Relaxed structures from a DFT study of a vacancy of C in C (Fd-3m)

They can include metastable forms and reference structures, such as a clean host or a free molecule. Learned potentials proposed many of the starting structures, and made any amorphous part.

A periodic cell (C255, charge +1, net moment 1 μB), relaxed in HSE06:
255
Lattice="-7.0907 7.0907 7.0907 7.0907 -7.0907 7.0907 7.0907 7.0907 -7.0907" pbc="T T T"
C 7.09 7.09 -7.091
C 6.203 6.203 -6.204
C 7.089 5.317 -5.317
C 5.318 7.09 -5.318
C 6.203 4.431 -4.43
C 9.732 4.428 -4.415
C 4.432 6.205 -4.431
C 7.975 6.203 -4.43
C 3.545 3.545 -3.546
C 7.088 3.544 -3.543
C 10.632 3.544 -3.54
C 5.317 5.318 -3.545
C 8.855 5.318 -3.538
C 3.546 7.092 -3.544
C 6.202 2.657 -2.657
C 9.747 2.657 -2.655
C 4.431 4.432 -2.659
C 7.972 4.43 -2.654
C 2.659 6.207 -2.659
C 6.203 6.205 -2.658
C 4.433 7.98 -2.657
C 2.661 9.752 -2.656
C 3.545 1.772 -1.773
C 10.635 1.771 -1.771
C 1.772 3.545 -1.773
C 5.317 3.545 -1.772
C 8.861 3.544 -1.77
C 3.545 5.318 -1.773
C 7.088 5.318 -1.77
C 1.774 7.092 -1.772
C 5.318 7.092 -1.772
C 3.548 8.869 -1.77
C 1.774 10.637 -1.771
C 6.201 0.885 -0.883
C 4.431 2.659 -0.887
C 7.975 2.657 -0.885
C 11.522 2.658 -0.886
C 2.659 4.432 -0.887
C 6.203 4.432 -0.885
C 9.748 4.431 -0.885
C 0.887 6.205 -0.886
C 4.431 6.206 -0.886
C 2.661 7.98 -0.885
C 0.886 9.75 -0.885
C 10.636 -0.001 0
C 1.773 1.771 0.002
C 5.318 1.771 0
C 8.863 1.771 -0.002
C 0 3.545 0
C 3.545 3.545 -0.001
C 7.09 3.545 0.001
C 10.635 3.545 0
C 1.773 5.318 -0.001
C 5.318 5.318 0
C -0.001 7.09 0
C 3.546 7.092 0
C 1.77 8.863 0
C -0.001 10.636 0
C 1.771 12.408 0.002
C 0.886 0.884 0.886
C 4.434 0.885 0.883
C 7.984 0.892 0.895
C 11.523 0.886 0.886
C -0.886 2.658 0.885
C 2.661 2.657 0.885
C 6.204 2.659 0.886
C 9.75 2.659 0.888
C 0.887 4.431 0.885
C 4.433 4.432 0.885
C 7.977 4.432 0.887
C -0.887 6.203 0.886
C 2.66 6.205 0.885
C 6.204 6.206 0.886
C 0.885 7.976 0.887
C 4.431 7.979 0.886
C -0.887 9.749 0.887
C 2.65 9.745 0.893
C 0.883 11.521 0.888
C 6.277 -0.812 0.959
C 3.536 -1.776 1.782
C 10.636 -1.773 1.773
C 1.772 -0.001 1.773
C 5.308 -0.018 1.76
C 8.864 -0.001 1.773
C 0 1.771 1.771
C 3.546 1.769 1.772
C 7.091 1.772 1.773
C 10.636 1.773 1.773
C -1.772 3.545 1.772
C 1.775 3.544 1.77
C 5.318 3.545 1.772
C 8.864 3.545 1.773
C 0.001 5.317 1.771
C 3.547 5.318 1.77
C 7.091 5.318 1.773
C -1.773 7.09 1.772
C 1.772 7.09 1.772
C 5.318 7.092 1.772
C -0.002 8.862 1.773
C 3.543 8.863 1.774
C -1.773 10.635 1.773
C 1.767 10.635 1.777
C 6.197 -2.658 2.659
C 4.429 -0.893 2.663
C 7.982 -0.878 2.664
C -0.886 0.885 2.658
C 2.659 0.884 2.658
C 6.213 0.892 2.666
C 9.752 0.888 2.661
C -2.658 2.66 2.659
C 0.889 2.657 2.655
C 4.433 2.657 2.657
C 7.979 2.661 2.661
C -0.885 4.43 2.656
C 2.664 4.43 2.654
C 6.205 4.432 2.659
C 0.888 6.203 2.657
C 4.432 6.205 2.658
C -0.887 7.975 2.659
C 2.657 7.975 2.66
C 0.882 9.747 2.662
C 4.425 9.745 2.667
C 7.088 -3.544 3.544
C 5.316 -1.773 3.547
C 8.862 -1.775 3.544
C -0.001 0 3.545
C 3.545 -0.001 3.546
C 7.09 -0.001 3.546
C -1.773 1.772 3.543
C 1.774 1.771 3.544
C 5.315 1.771 3.545
C 8.864 1.773 3.547
C -3.544 3.547 3.547
C 0.004 3.544 3.54
C 3.547 3.544 3.543
C 7.091 3.545 3.546
C -1.771 5.317 3.544
C 1.78 5.318 3.538
C 5.318 5.318 3.544
C 8.864 5.315 3.546
C 0 7.089 3.545
C 3.546 7.09 3.545
C -1.771 8.862 3.546
C 1.771 8.862 3.547
C 5.317 8.863 3.547
C 6.202 -4.431 4.431
C 9.747 -4.43 4.429
C 4.429 -2.66 4.435
C 7.975 -2.659 4.431
C 2.657 -0.888 4.434
C 6.203 -0.887 4.433
C 0.887 0.885 4.43
C 4.432 0.884 4.432
C 7.979 0.888 4.434
C -0.88 2.654 4.423
C 2.663 2.657 4.429
C 6.206 2.659 4.432
C -2.652 4.433 4.431
C 0.903 4.428 4.414
C 4.433 4.431 4.43
C 7.977 4.432 4.433
C -0.884 6.198 4.427
C 2.661 6.203 4.43
C 6.204 6.205 4.431
C -2.668 7.982 4.424
C 0.885 7.975 4.432
C 4.43 7.976 4.433
C 7.09 -5.318 5.318
C 5.317 -3.546 5.319
C 3.544 -1.773 5.32
C 7.091 -1.773 5.318
C 1.772 0 5.319
C 5.318 -0.001 5.319
C 0.001 1.772 5.316
C 3.546 1.771 5.317
C 7.091 1.773 5.319
C 1.778 3.544 5.314
C 5.318 3.545 5.317
C -1.769 3.558 5.323
C -3.529 5.306 5.335
C 0.009 5.315 5.308
C 3.547 5.317 5.317
C 7.09 5.318 5.318
C -1.763 7.073 5.331
C 1.773 7.089 5.318
C 5.318 7.09 5.318
C -0.001 8.86 5.319
C -0.797 4.377 6.115
C -2.732 6.279 6.132
C 6.203 -6.205 6.204
C 7.976 -4.432 6.202
C 6.204 -2.66 6.204
C 0.885 -0.886 6.205
C 4.431 -0.887 6.205
C -0.887 0.889 6.204
C 2.66 0.885 6.203
C 6.204 0.886 6.205
C -2.653 2.669 6.211
C 0.894 2.654 6.198
C 4.432 2.658 6.204
C -4.433 4.433 6.211
C 2.662 4.43 6.202
C 6.204 4.431 6.204
C 0.89 6.198 6.202
C 4.432 6.203 6.204
C 7.975 6.204 6.205
C -4.439 7.982 6.195
C 2.659 7.975 6.205
C 5.318 -5.318 7.091
C 1.772 -1.773 7.091
C 5.318 -1.773 7.091
C -0.001 0.002 7.091
C 3.545 -0.001 7.091
C -1.773 1.778 7.091
C 1.774 1.772 7.09
C 5.318 1.772 7.091
C 3.546 3.545 7.09
C -3.54 3.558 7.094
C -0.006 3.558 7.087
C 1.774 5.317 7.089
C 5.318 5.317 7.091
C -3.533 7.073 7.101
C -0.013 7.073 7.081
C 4.431 -2.66 7.977
C 2.658 -0.886 7.977
C 0.884 0.889 7.976
C 4.431 0.886 7.976
C -0.893 2.669 7.971
C 2.658 2.66 7.975
C 0.887 4.433 7.97
C 4.431 4.431 7.977
C -4.437 6.198 7.98
C 2.66 6.204 7.976
C -2.749 4.377 8.066
C -0.017 5.306 8.847
C 3.545 -1.773 8.863
C 1.771 0.001 8.863
C -0.003 1.779 8.86
C 3.545 1.773 8.863
C 1.771 3.547 8.861
C -1.777 3.558 8.858
C 0.886 -0.884 9.749
C 4.432 -0.887 9.748
C -0.888 0.889 9.748
C 2.656 0.888 9.747
C 0.883 2.662 9.747
C 4.429 2.659 9.749
C 2.658 4.432 9.748
C 2.66 -2.659 9.75
C -0.001 0.001 10.635
C 3.545 -0.001 10.635
C 1.771 1.773 10.635
C 2.653 -0.878 11.517
C 0.883 0.888 11.52
C 1.771 -0.001 12.409

A periodic cell (C255, net moment 2 μB), relaxed in r2SCAN:
255
Lattice="-7.1201 7.1201 7.1201 7.1201 -7.1201 7.1201 7.1201 7.1201 -7.1201" pbc="T T T"
C 6.231 6.23 -6.23
C 7.121 5.339 -5.341
C 5.341 7.12 -5.339
C 6.23 4.45 -4.45
C 9.785 4.445 -4.445
C 4.451 6.23 -4.449
C 7.119 3.559 -3.559
C 5.341 5.34 -3.56
C 8.899 5.338 -3.559
C 3.562 7.121 -3.558
C 6.229 2.669 -2.67
C 9.789 2.668 -2.668
C 4.45 4.45 -2.67
C 8.009 4.449 -2.669
C 2.674 6.23 -2.667
C 6.231 6.23 -2.67
C 4.45 8.011 -2.668
C 2.671 9.791 -2.669
C 10.68 1.778 -1.779
C 5.34 3.559 -1.78
C 8.899 3.559 -1.78
C 3.562 5.34 -1.779
C 7.12 5.339 -1.78
C 1.781 7.12 -1.779
C 5.34 7.12 -1.78
C 3.561 8.901 -1.778
C 1.782 10.681 -1.778
C 2.665 0.894 -0.894
C 9.791 0.89 -0.889
C 4.45 2.669 -0.891
C 8.01 2.669 -0.89
C 2.67 4.449 -0.89
C 6.23 4.449 -0.89
C 0.89 6.229 -0.89
C 4.45 6.229 -0.889
C 2.669 8.009 -0.889
C 0.89 9.789 -0.889
C 4.447 9.79 -0.884
C 0.001 -0.001 0
C 7.124 0 0.006
C 10.681 0 0.001
C 1.779 1.78 -0.001
C 5.341 1.776 -0.001
C 8.906 1.785 0.001
C 0 3.56 0
C 3.56 3.558 0
C 7.12 3.559 0
C 1.78 5.339 0
C 5.34 5.339 0
C 3.56 7.119 0.001
C 1.775 8.894 0.001
C 0 10.68 0
C 3.559 10.675 0.006
C 9.792 -0.889 0.891
C 0.892 0.888 0.889
C 4.457 0.88 0.883
C 8.023 0.901 0.891
C 11.571 0.89 0.891
C -0.89 2.669 0.89
C 2.671 2.667 0.889
C 6.23 2.669 0.89
C 9.794 2.673 0.89
C 0.89 4.449 0.89
C 4.45 4.448 0.89
C 8.01 4.45 0.889
C 2.669 6.228 0.891
C 6.229 6.229 0.889
C 0.886 8.006 0.89
C 4.448 8.008 0.891
C -0.891 9.79 0.889
C 2.658 9.776 0.891
C 0.891 11.569 0.89
C 6.328 -0.822 0.958
C 7.124 -1.775 1.78
C 10.681 -1.78 1.78
C 1.786 -0.004 1.776
C 5.346 -0.014 1.767
C 8.905 0.002 1.783
C 0.001 1.779 1.78
C 3.564 1.774 1.776
C 7.123 1.782 1.781
C 10.682 1.781 1.781
C -1.78 3.56 1.78
C 1.78 3.558 1.78
C 5.34 3.558 1.779
C 8.901 3.561 1.78
C -0.001 5.339 1.78
C 3.559 5.339 1.781
C 7.118 5.34 1.778
C 1.778 7.117 1.781
C 5.339 7.119 1.78
C -0.002 8.898 1.78
C 3.557 8.894 1.783
C 1.777 10.676 1.781
C 9.791 -2.669 2.67
C 0.892 -0.891 2.668
C 4.457 -0.898 2.661
C 8.023 -0.889 2.682
C -0.889 0.89 2.671
C 2.673 0.886 2.666
C 6.234 0.894 2.674
C 9.794 0.892 2.672
C -2.67 2.671 2.671
C 0.891 2.668 2.67
C 4.451 2.667 2.668
C 8.012 2.672 2.671
C 2.669 4.448 2.67
C 6.23 4.449 2.67
C -0.891 4.451 2.67
C 0.888 6.229 2.671
C 4.449 6.228 2.671
C 8.006 6.23 2.666
C -0.892 8.01 2.669
C 2.668 8.006 2.672
C 6.228 8.009 2.67
C 0.888 9.788 2.671
C 4.448 9.776 2.682
C 10.68 -3.559 3.558
C 5.341 -1.782 3.556
C 8.906 -1.779 3.565
C 0.001 0 3.559
C 3.564 -0.004 3.554
C 7.123 0 3.562
C -1.782 1.782 3.562
C 1.781 1.778 3.559
C 5.341 1.78 3.56
C 8.901 1.781 3.561
C -3.559 3.562 3.561
C -0.002 3.561 3.562
C 3.56 3.558 3.559
C 7.12 3.56 3.561
C -1.781 5.341 3.561
C 1.778 5.341 3.562
C 5.34 5.339 3.56
C 8.895 5.341 3.554
C -0.002 7.119 3.561
C 3.559 7.117 3.562
C 7.118 7.12 3.558
C -1.781 8.905 3.554
C 1.778 8.898 3.561
C 5.339 8.894 3.565
C 3.559 10.676 3.562
C 6.229 -4.451 4.45
C 9.789 -4.448 4.448
C 4.45 -2.671 4.449
C 8.01 -2.67 4.45
C 2.671 -0.892 4.447
C 6.23 -0.891 4.449
C 0.891 0.889 4.449
C 4.451 0.888 4.447
C -0.888 2.669 4.45
C 2.67 2.668 4.449
C 0.89 4.447 4.45
C 4.45 4.449 4.45
C 8.01 4.45 4.45
C -0.896 6.232 4.45
C 6.23 6.229 4.45
C -2.672 8.021 4.436
C 8.012 0.891 4.452
C 6.23 2.67 4.451
C -2.673 4.455 4.45
C 2.669 6.229 4.452
C 0.888 8.008 4.452
C 4.45 8.006 4.453
C 7.119 -5.34 5.339
C 5.34 -3.561 5.339
C 8.899 -3.56 5.339
C 3.56 -1.781 5.339
C 7.12 -1.78 5.339
C 1.78 0 5.339
C 5.34 -0.001 5.339
C -0.002 1.782 5.341
C 3.56 1.779 5.339
C 7.12 1.78 5.34
C 1.777 3.561 5.341
C 5.34 3.56 5.34
C -3.561 5.345 5.336
C 3.559 5.339 5.34
C 7.12 5.34 5.34
C -1.786 7.12 5.336
C 1.778 7.119 5.342
C 5.34 7.118 5.342
C -3.561 8.902 5.337
C -0.002 8.897 5.342
C -1.79 3.579 5.359
C -0.019 5.35 5.359
C -2.739 6.298 6.132
C 6.23 -6.231 6.23
C 4.45 -4.45 6.23
C 8.009 -4.45 6.229
C 2.67 -2.67 6.229
C 6.23 -2.67 6.229
C 0.89 -0.89 6.229
C 4.45 -0.89 6.229
C -0.891 0.89 6.231
C 2.669 0.89 6.228
C 6.23 0.889 6.229
C 0.89 2.669 6.228
C 4.45 2.669 6.229
C -0.847 4.407 6.187
C 6.23 4.45 6.23
C -4.447 4.452 6.233
C 2.669 4.451 6.231
C -6.23 6.229 6.229
C 0.89 6.232 6.235
C 4.45 6.229 6.231
C -0.893 8.006 6.233
C 5.341 -5.34 7.12
C 3.562 -3.559 7.12
C 1.78 -1.78 7.119
C 5.34 -1.78 7.119
C -0.001 0 7.119
C 3.559 0 7.119
C 7.118 -0.002 7.12
C -1.782 1.78 7.121
C 1.778 1.782 7.121
C 5.339 1.78 7.119
C -0.019 3.579 7.13
C 3.559 3.56 7.119
C -5.337 5.338 7.119
C 1.779 5.341 7.121
C 5.34 5.34 7.12
C -3.547 7.107 7.113
C 4.45 -2.669 8.009
C 2.669 -0.89 8.009
C 6.229 -0.891 8.009
C 0.888 0.891 8.009
C 4.449 0.89 8.009
C -0.896 2.67 8.012
C 2.669 2.671 8.009
C 0.89 4.455 8.012
C 4.45 4.451 8.009
C -4.441 6.222 8.003
C -2.74 4.352 8.079
C 3.56 -1.78 8.899
C 1.778 0.001 8.898
C 5.339 0 8.899
C -0.002 1.781 8.899
C 3.559 1.781 8.898
C -1.786 3.555 8.9
C 1.778 3.562 8.899
C 5.34 3.561 8.898
C -3.548 5.333 8.887
C 2.669 -2.669 9.789
C 4.448 -0.889 9.788
C 2.668 0.892 9.786
C 0.888 2.671 9.789
C 4.45 2.673 9.786
C -0.893 4.452 9.786
C 3.557 0.002 10.675
C 1.778 1.781 10.678
C -0.002 3.561 10.677
C 2.658 -0.889 11.556
C 0.888 0.891 11.568
C 1.777 0 12.457

A periodic cell (C255, net moment 2 μB), relaxed in HSE06:
255
Lattice="-7.0907 7.0907 7.0907 7.0907 -7.0907 7.0907 7.0907 7.0907 -7.0907" pbc="T T T"
C 6.205 6.205 -6.204
C 7.091 5.318 -5.318
C 5.318 7.092 -5.317
C 6.204 4.432 -4.432
C 9.745 4.428 -4.428
C 4.432 6.205 -4.431
C 3.545 3.547 -3.546
C 7.09 3.545 -3.545
C 10.635 3.543 -3.543
C 5.318 5.318 -3.545
C 8.862 5.317 -3.545
C 3.547 7.092 -3.543
C 6.203 2.659 -2.659
C 9.748 2.658 -2.657
C 4.432 4.432 -2.659
C 7.976 4.431 -2.658
C 2.662 6.205 -2.655
C 6.204 6.205 -2.659
C 4.432 7.978 -2.657
C 2.659 9.751 -2.657
C 3.544 1.775 -1.775
C 7.089 1.771 -1.771
C 10.636 1.772 -1.771
C 1.771 3.546 -1.773
C 5.318 3.545 -1.772
C 8.862 3.545 -1.772
C 3.547 5.318 -1.771
C 7.09 5.318 -1.772
C 1.773 7.09 -1.771
C 5.318 7.091 -1.772
C 3.545 8.864 -1.771
C 1.774 10.638 -1.771
C 2.655 0.89 -0.89
C 6.202 0.883 -0.884
C 9.75 0.887 -0.885
C 0.885 2.66 -0.886
C 4.432 2.658 -0.887
C 7.977 2.659 -0.886
C 2.659 4.431 -0.886
C 6.204 4.431 -0.886
C 0.886 6.204 -0.886
C 4.432 6.204 -0.885
C 2.658 7.976 -0.885
C 0.886 9.749 -0.886
C 4.428 9.749 -0.881
C 0.001 0 0
C 7.096 0.002 0.005
C 10.637 0 0.001
C 1.771 1.773 -0.001
C 5.319 1.769 -0.001
C 8.869 1.778 0.001
C -0.001 3.546 0
C 3.545 3.544 0
C 7.09 3.545 0
C 1.772 5.317 0.001
C 5.317 5.318 0.001
C 3.545 7.09 0.001
C 1.767 8.857 0.001
C 0 10.636 0
C 3.543 10.63 0.005
C 9.751 -0.885 0.888
C 0.888 0.885 0.886
C 4.438 0.877 0.88
C 7.99 0.898 0.888
C 11.523 0.887 0.887
C -0.886 2.659 0.887
C 2.66 2.657 0.886
C 6.204 2.658 0.886
C 9.753 2.663 0.887
C 0.886 4.431 0.887
C 4.431 4.431 0.887
C 7.976 4.432 0.886
C 2.658 6.203 0.887
C 6.203 6.204 0.886
C 0.882 7.973 0.887
C 4.43 7.975 0.888
C -0.887 9.75 0.886
C 2.647 9.737 0.888
C 0.887 11.522 0.886
C 6.3 -0.82 0.953
C 7.096 -1.768 1.775
C 10.637 -1.772 1.773
C 1.778 -0.004 1.769
C 5.323 -0.012 1.761
C 8.868 0.002 1.775
C 0 1.772 1.773
C 3.548 1.767 1.769
C 7.093 1.775 1.773
C 10.638 1.774 1.774
C -1.773 3.546 1.773
C 1.773 3.544 1.773
C 5.318 3.544 1.773
C 8.864 3.547 1.773
C -0.001 5.318 1.773
C 3.544 5.317 1.774
C 7.088 5.318 1.771
C 1.77 7.089 1.774
C 5.317 7.09 1.773
C -0.002 8.862 1.773
C 3.542 8.858 1.775
C 1.77 10.633 1.773
C 6.202 -2.657 2.656
C 9.75 -2.658 2.66
C 0.888 -0.887 2.658
C 4.438 -0.893 2.65
C 7.99 -0.885 2.671
C -0.886 0.887 2.66
C 2.661 0.883 2.656
C 6.207 0.89 2.663
C 9.753 0.888 2.661
C -2.659 2.661 2.66
C 0.886 2.658 2.66
C 4.432 2.657 2.658
C 7.978 2.661 2.66
C -0.888 4.433 2.66
C 2.657 4.43 2.66
C 6.203 4.431 2.659
C 0.884 6.204 2.66
C 4.43 6.203 2.66
C 7.973 6.204 2.656
C -0.888 7.978 2.658
C 2.657 7.974 2.661
C 6.203 7.976 2.66
C 0.884 9.748 2.66
C 4.43 9.737 2.671
C 7.089 -3.544 3.543
C 5.319 -1.774 3.542
C 0 0 3.545
C 3.548 -0.004 3.54
C 7.093 0.001 3.548
C -1.775 1.775 3.548
C 1.773 1.772 3.545
C 5.318 1.773 3.546
C 8.864 1.774 3.547
C -3.546 3.547 3.546
C -0.003 3.547 3.548
C 3.544 3.544 3.545
C 7.09 3.546 3.546
C -1.775 5.319 3.546
C 1.77 5.32 3.548
C 5.317 5.317 3.546
C 8.857 5.319 3.54
C -0.002 7.09 3.546
C 3.544 7.089 3.547
C 7.089 7.09 3.544
C -1.774 8.869 3.54
C 1.771 8.862 3.547
C 8.869 -1.772 3.551
C 5.317 8.857 3.551
C 6.203 -4.432 4.432
C 9.748 -4.43 4.43
C 4.432 -2.66 4.431
C 7.977 -2.659 4.432
C 2.66 -0.887 4.43
C 6.204 -0.887 4.431
C 0.886 0.887 4.431
C 4.432 0.885 4.43
C 7.978 0.887 4.434
C -0.886 2.66 4.433
C 2.658 2.658 4.431
C 6.204 2.66 4.433
C -2.663 4.437 4.431
C 0.885 4.431 4.433
C 4.431 4.431 4.432
C 7.976 4.432 4.432
C -0.892 6.208 4.431
C 2.658 6.204 4.434
C 6.204 6.204 4.432
C -2.661 7.989 4.419
C 0.884 7.976 4.433
C 4.431 7.973 4.436
C 7.09 -5.317 5.318
C 5.318 -3.545 5.318
C 3.545 -1.773 5.317
C 7.09 -1.773 5.318
C 1.773 0 5.317
C 5.318 0 5.317
C -0.003 1.775 5.32
C 3.544 1.772 5.317
C 7.09 1.773 5.319
C 1.769 3.547 5.32
C 5.317 3.546 5.319
C -1.786 3.563 5.336
C -3.548 5.322 5.312
C -0.019 5.33 5.336
C 3.544 5.318 5.319
C 7.09 5.318 5.318
C -1.778 7.092 5.312
C 1.771 7.09 5.32
C 5.318 7.089 5.32
C -2.726 6.27 6.108
C 6.204 -6.205 6.205
C 4.432 -4.432 6.205
C 2.659 -2.659 6.204
C 6.204 -2.659 6.204
C 0.886 -0.886 6.204
C 4.431 -0.886 6.203
C -0.888 0.887 6.206
C 2.657 0.887 6.203
C 6.203 0.886 6.204
C 0.885 2.66 6.203
C 4.431 2.659 6.204
C -4.429 4.434 6.207
C -0.847 4.392 6.165
C 2.658 4.433 6.206
C 6.204 4.432 6.205
C -6.204 6.204 6.204
C 0.886 6.208 6.21
C 4.432 6.204 6.206
C 5.318 -5.318 7.091
C 3.547 -3.544 7.091
C 1.772 -1.772 7.09
C 5.317 -1.772 7.091
C -0.001 0 7.09
C 3.544 0.001 7.09
C 7.088 -0.002 7.091
C -1.775 1.773 7.092
C 1.77 1.775 7.093
C 5.317 1.773 7.09
C 3.544 3.546 7.09
C -0.019 3.563 7.103
C -5.315 5.317 7.09
C 1.772 5.319 7.092
C 5.318 5.318 7.091
C -3.534 7.079 7.085
C 4.432 -2.658 7.977
C 2.658 -0.886 7.976
C 6.203 -0.887 7.977
C 0.884 0.887 7.977
C 4.43 0.887 7.976
C -0.892 2.659 7.981
C 2.658 2.661 7.977
C -2.726 4.335 8.043
C 0.886 4.437 7.981
C 4.432 4.433 7.977
C -4.423 6.198 7.97
C 3.545 -1.772 8.863
C 1.77 0.001 8.862
C 5.317 0 8.863
C -0.002 1.774 8.863
C 3.544 1.774 8.862
C -1.778 3.54 8.865
C 1.771 3.547 8.863
C 5.318 3.547 8.862
C -3.534 5.312 8.851
C 2.658 -2.658 9.749
C 4.43 -0.885 9.748
C 2.657 0.888 9.747
C 0.884 2.66 9.749
C 4.431 2.663 9.746
C 3.542 0.002 10.631
C 1.771 1.774 10.635
C 2.647 -0.885 11.51
C 0.884 0.887 11.521
C 1.77 0.001 12.406
